Relaxed surfaces of NaCaPbInSe4 (C2/c)

Miller indices refer to the conventional cell with roughly a = 14.5 Å, b = 8.4 Å, c = 14.5 Å, beta = 108.8°. A slab's termination, or an adsorbate's site, needn't be the most stable one. Unless it was free, the lattice is the bulk crystal's, which may come from another functional.

A (111) slab (8 Ca, 8 In, 8 Na, 8 Pb and 32 Se atoms), relaxed in r2SCAN with the first 32 atoms held:
64
Lattice="8.3676 0 0 0.2146 16.7389 0 0 0 24.3543" pbc="T T F"
Se 6.455 14.633 10.489
Pb 8.257 0.072 10.641
Ca 4.183 0.002 10.695
Se 6.255 2.103 10.727
Se 2.261 2.243 10.711
Na 0.057 4.191 10.689
In 4.241 4.191 10.689
Se 6.222 6.139 10.667
Se 2.227 6.279 10.651
Pb 0.226 8.31 10.737
Ca 4.299 8.38 10.683
Se 6.181 10.675 10.706
Na 0.165 12.56 10.689
In 4.349 12.56 10.689
Se 2.516 14.446 10.673
Se 2.242 10.488 10.889
Se 4.226 4.177 13.465
Se 3.983 0.242 13.647
Pb 6.238 6.344 13.632
Se 4.296 8.433 13.633
Se 4.207 12.422 13.643
In 2.124 2.102 13.667
Ca 6.308 2.102 13.667
Se 0.266 3.961 13.687
Na 2.177 6.285 13.669
Se 0.256 8.52 13.69
In 2.232 10.471 13.667
Ca 6.415 10.471 13.667
Se 0.167 12.509 13.7
Pb 6.593 14.598 13.702
Na 2.287 14.657 13.665
Se 0.022 0.026 13.868
Se 8.106 4.581 7.373
Se 0.342 12.582 7.382
Se 4.523 8.077 7.59
Se 8.333 16.439 7.64
Se 4.062 0.067 7.703
Na 6.299 2.101 7.722
Na 6.444 10.448 7.698
Se 4.653 12.802 7.684
Pb 2.183 2.013 7.787
Ca 2.109 6.287 7.789
Se 0.23 8.469 7.752
Ca 2.378 14.651 7.782
Pb 2.114 10.447 7.861
In 6.765 14.324 7.908
Se 4.16 4.174 7.981
In 6.188 6.136 7.952
In 8.325 8.241 16.394
Se 2.317 10.515 16.368
In 0.583 16.461 16.446
Pb 4.336 4.154 16.518
Pb 4.281 12.518 16.526
Se 6.235 2.247 16.648
Ca 8.392 4.198 16.561
Se 6.291 6.265 16.603
Na 4.22 8.322 16.628
Ca 0.25 12.555 16.577
Na 4.253 0.038 16.652
Se 1.867 1.874 16.653
Se 6.832 14.91 16.727
Se 6.735 10.257 16.764
Se 1.781 6.563 16.949
Se 2.367 14.572 16.985

A (111) slab (16 Ca, 16 In, 16 Na, 16 Pb and 64 Se atoms), relaxed in r2SCAN with the first 32 atoms held:
128
Lattice="16.7353 0 0 0.2146 16.7389 0 0 0 26.931" pbc="T T F"
Se 4.226 4.177 13.465
Se 12.594 4.177 13.465
Se 3.983 0.242 13.647
Se 12.351 0.242 13.647
Pb 6.238 6.344 13.632
Pb 14.606 6.344 13.632
Se 4.296 8.433 13.633
Se 12.664 8.433 13.633
Se 4.207 12.422 13.643
Se 12.575 12.422 13.643
In 2.124 2.102 13.667
Ca 6.308 2.102 13.667
In 10.492 2.102 13.667
Ca 14.676 2.102 13.667
Se 0.266 3.961 13.687
Se 8.633 3.961 13.687
Na 2.177 6.285 13.669
Na 10.544 6.285 13.669
Se 0.256 8.52 13.69
Se 8.624 8.52 13.69
In 2.232 10.471 13.667
Ca 6.415 10.471 13.667
In 10.599 10.471 13.667
Ca 14.783 10.471 13.667
Se 0.167 12.509 13.7
Se 8.535 12.509 13.7
Pb 6.593 14.598 13.702
Pb 14.96 14.598 13.702
Na 2.287 14.657 13.665
Na 10.654 14.657 13.665
Se 0.022 0.026 13.868
Se 8.39 0.026 13.868
Se 8.267 4.956 7.215
Se 16.627 4.498 7.313
Se 13.003 8.023 7.476
Se 4.653 8.153 7.54
Se 0.31 12.544 7.501
In 14.819 14.598 7.485
Se 0.224 8.369 7.636
Se 8.551 12.435 7.555
Se 8.286 16.371 7.587
Na 6.358 2.114 7.684
Na 14.668 2.052 7.708
Ca 2.24 6.289 7.741
Na 14.859 10.465 7.692
Se 12.58 12.36 7.685
Se 0.236 16.708 7.679
Se 4.352 16.729 7.651
Se 12.532 16.697 7.663
Pb 2.028 2.027 7.761
Pb 10.55 2.05 7.759
Se 12.596 4.063 7.846
Ca 10.778 6.206 7.781
Pb 2.119 10.557 7.757
Na 6.359 10.556 7.773
Se 4.591 12.794 7.776
Ca 10.576 14.493 7.812
Ca 2.293 14.626 7.829
Se 4.284 4.177 7.85
In 6.126 6.09 7.929
In 14.901 6.316 7.883
Pb 10.46 10.568 7.873
In 6.231 14.83 8.047
In 12.847 12.646 10.369
Pb 8.294 0.025 10.544
In 12.681 4.09 10.544
Pb 0.229 8.325 10.543
Pb 16.866 16.686 10.492
Se 2.235 2.261 10.638
Na 0.059 4.197 10.614
In 4.247 4.158 10.586
Na 8.454 4.226 10.604
Se 6.217 6.088 10.615
Se 14.637 6.135 10.553
Se 2.267 6.274 10.608
Se 10.657 6.268 10.616
Ca 4.342 8.378 10.627
Ca 12.712 8.376 10.621
In 4.358 12.546 10.611
Na 8.521 12.523 10.636
Na 16.89 12.57 10.611
Se 14.776 14.62 10.583
Ca 12.73 16.726 10.637
Ca 4.164 0.055 10.697
Se 6.295 2.111 10.675
Se 14.604 2.113 10.706
Se 10.587 2.24 10.672
Se 6.246 10.615 10.712
Se 14.559 10.654 10.695
Se 10.861 14.388 10.695
Se 2.48 14.514 10.699
Se 6.415 14.632 10.684
Pb 8.602 8.318 10.825
Se 10.584 10.408 10.849
Se 2.319 10.537 10.763
Pb 12.651 4.297 16.438
In 0.287 8.601 16.397
Se 10.552 10.351 16.364
Se 2.293 10.529 16.378
In 8.947 16.404 16.445
In 0.031 0.527 16.47
Pb 4.375 4.212 16.499
Se 14.609 6.223 16.55
In 8.434 8.205 16.492
Pb 12.56 12.344 16.526
Na 4.242 0.032 16.635
Se 2.055 2.112 16.592
Se 6.216 2.241 16.635
Ca 8.39 4.137 16.562
Ca 16.78 4.309 16.55
Se 6.386 6.288 16.57
Na 4.266 8.346 16.633
Na 12.662 8.344 16.625
Ca 8.562 12.514 16.583
Ca 0.296 12.713 16.604
Pb 4.349 12.663 16.579
Na 12.502 0.038 16.672
Se 10.207 1.825 16.675
Se 14.669 2.198 16.667
Se 2.523 14.564 16.696
Se 14.689 14.575 16.707
Se 6.804 14.888 16.749
Se 6.771 10.15 16.77
Se 15.116 10.309 16.781
Se 10.251 6.437 16.917
Se 1.769 6.618 16.977
Se 10.688 14.497 16.975
Se 16.231 15.524 18.231

A (10-1) slab (8 Ca, 8 In, 8 Na, 8 Pb and 32 Se atoms), relaxed in r2SCAN with the first 32 atoms held:
64
Lattice="8.4174 0 0 0 16.8546 0 0 0 24.2778" pbc="T T F"
Pb 4.218 4.155 10.633
Pb 8.409 12.582 10.633
In 0 0 10.761
In 4.209 0 10.761
Se 2.23 1.95 10.766
Se 6.187 1.948 10.761
Se 1.979 6.48 10.761
Se 6.438 6.477 10.755
In 0 8.427 10.761
In 4.209 8.427 10.761
Se 1.979 10.377 10.766
Se 6.439 10.375 10.761
Se 2.23 14.907 10.761
Se 6.188 14.905 10.755
Pb 0.009 4.272 10.888
Pb 4.2 12.699 10.888
Se 4.235 8.424 13.39
Se 8.391 16.851 13.39
Se 4.259 0.002 13.661
Na 2.104 2.106 13.7
Ca 6.313 2.106 13.7
Se 8.367 4.209 13.739
Na 2.107 6.319 13.7
Ca 6.304 6.319 13.7
Se 8.367 8.429 13.661
Na 2.104 10.533 13.7
Ca 6.313 10.533 13.7
Se 4.259 12.637 13.739
Na 2.102 14.747 13.7
Ca 6.322 14.747 13.7
Se 4.235 4.215 14.011
Se 8.391 12.642 14.011
Na 6.3 2.107 7.839
Se 4.124 4.231 7.843
Na 6.358 6.292 7.835
Na 6.326 10.535 7.839
Se 0.085 12.659 7.843
Na 6.268 14.72 7.835
Ca 2.113 2.095 7.931
Ca 2.03 6.305 7.927
Ca 2.095 10.522 7.931
Ca 2.179 14.732 7.927
Se 4.17 0.008 7.992
Se 0.058 4.167 7.978
Se 0.038 8.435 7.992
Se 4.15 12.595 7.978
Se 4.168 8.394 8.137
Se 0.04 16.821 8.137
Pb 0.348 0.148 16.34
In 7.911 4.412 16.316
Pb 3.861 8.576 16.34
In 4.715 12.839 16.316
Pb 4.419 0.057 16.521
In 3.652 4.411 16.467
Pb 8.207 8.484 16.521
In 0.556 12.839 16.467
Se 6.781 2.038 16.772
Se 5.845 10.465 16.772
Se 2.519 2.05 17.036
Se 5.804 5.951 17.012
Se 1.689 10.477 17.036
Se 6.822 14.379 17.012
Se 1.535 5.859 17.175
Se 2.674 14.286 17.175

A (112) slab (12 Ca, 12 In, 12 Na, 12 Pb and 48 Se atoms), relaxed in r2SCAN with the first 36 atoms held:
96
Lattice="8.3676 0 0 -3.9193 21.7487 0 0 0 28.7942" pbc="T T F"
Se 0.162 11.323 12.039
Se 6.255 0.381 12.094
Se 2.261 0.52 12.117
Se 4.49 11.392 12.117
Na 0.057 2.4 12.629
In 4.241 2.4 12.629
In -1.902 13.274 12.629
Ca 2.282 13.274 12.629
Se 6.222 4.28 13.141
Se 0.073 15.157 13.141
Se 2.227 4.419 13.164
Se 4.401 15.225 13.219
Pb 0.226 6.348 13.803
Ca 4.299 6.431 13.77
Pb 2.459 17.234 13.793
Na -1.847 17.301 13.773
Se 6.181 8.632 14.421
Se 0.064 19.541 14.392
Se 2.242 8.401 14.545
Se 4.471 19.272 14.546
Na 0.165 10.449 14.921
In 4.349 10.449 14.921
In -1.795 21.324 14.921
Ca 2.389 21.324 14.921
Se 4.226 1.627 15.296
Se -1.913 12.498 15.296
Se 0.266 1.358 15.449
Se 2.516 12.267 15.421
Pb 6.238 3.665 16.049
Pb 0.104 14.551 16.039
Na 2.177 3.598 16.068
Ca 4.398 14.468 16.072
Se 4.296 5.674 16.622
Se 0.256 5.742 16.701
Se -1.898 16.48 16.677
Se 2.475 16.619 16.701
Se 1.796 6.459 7.367
Se 0.481 16.948 7.742
Na 4.233 8.065 7.982
Se -1.63 9.821 8.25
Ca -1.69 18.837 8.209
In 0.368 8.245 8.33
Se 4.125 20.253 8.267
In 1.892 18.981 8.488
Se 0.138 20.946 8.585
Se 2.321 10.154 8.711
Na 6.26 1.174 9.231
Ca 0.155 11.985 9.264
Pb 4.235 12.186 9.33
Pb 2.047 1.361 9.414
Se -0.256 3.464 9.585
Se 2.18 14.107 9.756
Se 4.117 3.077 9.985
Se -1.779 14.094 9.989
Ca 2.122 5.259 10.073
In 0.13 15.998 10.38
Na 4.375 15.993 10.47
In 6.525 5.202 10.647
Se 4.572 6.903 10.68
Se 0.117 7.231 10.93
Se -1.759 17.992 10.875
Se 2.245 18.037 10.944
Na 6.398 9.235 11.355
Pb 4.366 20.086 11.365
Pb 2.175 9.369 11.546
Ca 0.231 20.149 11.556
In 2.22 7.615 17.342
Ca 6.334 7.644 17.266
In 4.384 18.568 17.261
Na 0.279 18.459 17.401
Se -1.764 20.534 17.724
Se 2.489 20.489 17.736
Se 0.192 9.542 17.842
Se 4.126 9.506 17.823
Pb 4.196 0.783 18.148
Na 2.291 11.747 18.263
Ca 0.078 0.773 18.531
Pb -1.766 11.605 18.653
Se 0.23 13.663 18.878
Se 2.279 2.708 19.042
Se 6.65 3.077 18.985
In 0.428 4.554 19.077
Se 4.229 13.923 19.114
In 2.274 15.599 19.263
Ca -1.742 15.719 19.433
Na 4.299 4.77 19.498
Se 4.67 17.806 19.79
Se 1.941 6.547 19.934
Se 6.206 6.816 20.134
Se 0.646 17.234 20.301
Ca -0.067 8.567 20.488
Na 2.488 19.51 20.569
Pb 4.555 8.901 20.702
Pb -2.058 19.955 20.726
Se -1.755 10.702 21.291
Se 4.347 21.585 21.252
